Relaxed point defects in Ta3Si (P42/n)

Each is one defect in a periodic cell, named by the atoms that it adds and removes. Nearby atoms may have rearranged, and its site needn't be the most stable one. Unless it was free, the lattice is the bulk crystal's, which may come from another functional.

Al in place of one Si atom (AlSi15Ta48), relaxed in r2SCAN:
64
Lattice="0 0 10.3876 0 -10.1682 -5.1938 10.1682 0 5.1938" pbc="T T T"
Si 2.23 -9.705 -2.767
Ta 1.061 -7.44 -2.431
Ta 5.724 -9.797 -1.223
Ta 2.357 -9.107 -0.128
Ta 2.738 -6.142 -0.124
Si 4.632 -7.938 0.166
Si 0.452 -7.312 0.161
Ta 3.568 -3.41 1.131
Ta 1.529 -1.672 1.142
Ta 0.645 -4.708 1.22
Ta 9.794 -9.555 1.385
Ta 5.457 -5.721 1.375
Ta 6.76 -8.65 1.465
Ta 8.492 -6.597 1.472
Si 2.229 -9.709 2.43
Si 2.864 -5.533 2.43
Ta 6.143 -2.346 2.472
Ta 4.027 -7.815 2.726
Ta 1.071 -7.417 2.688
Si 7.316 -4.62 2.76
Ta 1.669 -3.572 3.737
Ta 3.412 -1.517 3.737
Ta 4.72 -4.434 3.819
Ta 0.375 -0.641 3.823
Ta 5.731 -9.799 3.972
Ta 9.529 -5.448 3.972
Ta 8.646 -8.5 4.059
Ta 6.606 -6.747 4.058
Ta 2.408 -9.14 5.049
Si 9.715 -2.843 5.034
Si 5.539 -2.226 5.034
Ta 2.793 -6.125 5.059
Ta 7.435 -4.02 5.321
Ta 7.809 -1.059 5.326
Si 4.647 -7.94 5.361
Al 0.491 -7.329 5.351
Ta 3.57 -3.41 6.335
Ta 1.521 -1.669 6.332
Ta 0.649 -4.697 6.422
Ta 4.449 -0.366 6.42
Ta 9.798 -9.529 6.566
Ta 5.456 -5.723 6.572
Ta 6.763 -8.648 6.662
Ta 8.5 -6.597 6.653
Si 2.854 -5.543 7.63
Ta 9.11 -2.736 7.663
Ta 6.142 -2.349 7.663
Ta 4.035 -7.816 7.923
Si 7.31 -4.623 7.952
Si 7.935 -0.462 7.959
Ta 1.671 -3.56 8.926
Ta 3.415 -1.517 8.927
Ta 4.715 -4.439 9.018
Ta 0.37 -0.618 9.027
Ta 8.625 -8.503 9.246
Ta 9.514 -5.439 9.157
Ta 6.604 -6.746 9.257
Si 9.71 -2.851 10.227
Si 5.543 -2.225 10.226
Ta 7.432 -4.02 10.517
Ta 7.818 -1.058 10.522
Ta 4.454 -0.37 11.618
Ta 9.112 -2.733 12.858
Si 7.941 -0.461 13.149
